Relaxed surfaces of GeYTe (P4/nmm)

Miller indices refer to the conventional cell with roughly a = 4.1 Å, c = 8.9 Å. A slab's termination, or an adsorbate's site, needn't be the most stable one. Unless it was free, the lattice is the bulk crystal's, which may come from another functional.

A (001) slab (4 Ge, 4 Te and 4 Y atoms), relaxed in r2SCAN:
12
Lattice="4.0247 0 0 0 4.0247 0 0 0 31.8388" pbc="T T F"
Te 3.019 3.019 7.475
Y 1.006 1.006 8.679
Ge 3.019 1.006 11.173
Ge 1.006 3.019 11.173
Y 3.019 3.019 13.629
Te 1.006 1.006 14.732
Te 3.019 3.019 17.107
Y 1.006 1.006 18.209
Ge 3.019 1.006 20.666
Ge 1.006 3.019 20.666
Y 3.019 3.019 23.16
Te 1.006 1.006 24.364

A (103) slab (10 Ge, 10 Te and 10 Y atoms), relaxed in r2SCAN:
30
Lattice="4.0247 0 0 0 15.3359 0 0 0 26.4666" pbc="T T F"
Te 3.019 2.618 6.695
Ge 1.006 10.414 8.034
Y 1.006 1.258 8.3
Te 1.006 6.035 8.326
Y 3.019 8.235 8.557
Ge 3.019 11.319 9.326
Te 3.019 14.79 9.709
Y 3.019 5.242 10.622
Ge 1.006 9.686 10.569
Te 1.006 2.941 10.829
Y 1.006 12.798 10.992
Ge 3.019 8.151 11.529
Ge 1.006 6.551 12.709
Y 3.019 2.029 12.969
Te 3.019 11.945 13.214
Te 1.006 15.05 13.252
Y 1.006 9.631 13.498
Ge 3.019 5.109 13.758
Ge 1.006 3.509 14.937
Y 3.019 14.198 15.475
Te 3.019 8.718 15.638
Y 1.006 6.418 15.844
Ge 3.019 1.974 15.897
Te 1.006 12.206 16.758
Ge 1.006 0.34 17.14
Y 1.006 3.425 17.909
Te 3.019 5.624 18.141
Y 3.019 10.402 18.166
Ge 3.019 1.246 18.433
Te 1.006 9.041 19.771
